Relaxed crystal structures

Ba3Zn4 (Cmcm), relaxed in r2SCAN:
{"group": "Cmcm", "cell": {"a": 4.555, "b": 12.241, "c": 15.533}, "sites": [["Ba", "4c", 0, 0.0159, 0.25], ["Ba", "8f", 0, 0.2577, 0.6023], ["Zn", "4a", 0, 0, 0], ["Zn", "4c", 0, 0.3161, 0.25], ["Zn", "8f", 0, 0.4515, 0.073]]}

Ca5Zn3 (I4/mcm), relaxed in r2SCAN:
{"group": "I4/mcm", "cell": {"a": 7.784, "c": 15.521}, "sites": [["Ca", "4c", 0, 0, 0], ["Ca", "16l", 0.1735, 0.6735, 0.1471], ["Zn", "4a", 0, 0, 0.25], ["Zn", "8h", 0.3868, 0.8868, 0]]}

YbZn2 (Imma), relaxed in r2SCAN:
{"group": "Imma", "cell": {"a": 4.456, "b": 7.132, "c": 7.4}, "sites": [["Yb", "4e", 0, 0.25, 0.0463], ["Zn", "8h", 0, 0.0558, 0.6646]]}

SrZn5 (Pnma), relaxed in r2SCAN:
{"group": "Pnma", "cell": {"a": 12.963, "b": 5.213, "c": 6.65}, "sites": [["Sr", "4c", 0.089, 0.25, 0.1407], ["Zn", "4c", 0.2877, 0.25, 0.8323], ["Zn", "4c", 0.2923, 0.25, 0.4495], ["Zn", "4c", 0.48, 0.25, 0.9071], ["Zn", "8d", 0.1446, -0.0002, 0.648]]}

Yb2Zn17 (R-3m), relaxed in r2SCAN:
{"group": "R-3m", "cell": {"a": 8.869, "c": 12.977}, "sites": [["Yb", "6c", 0, 0, 0.3368], ["Zn", "6c", 0, 0, 0.1001], ["Zn", "9d", 0.5, 0, 0.5], ["Zn", "18f", 0.2975, 0, 0], ["Zn", "18h", 0.1626, 0.8374, 0.4862]]}

Ca2Zn17 (R-3m), relaxed in r2SCAN:
{"group": "R-3m", "cell": {"a": 8.934, "c": 13.029}, "sites": [["Ca", "6c", 0, 0, 0.3384], ["Zn", "6c", 0, 0, 0.0997], ["Zn", "9d", 0.5, 0, 0.5], ["Zn", "18f", 0.2955, 0, 0], ["Zn", "18h", 0.1635, 0.8365, 0.4873]]}
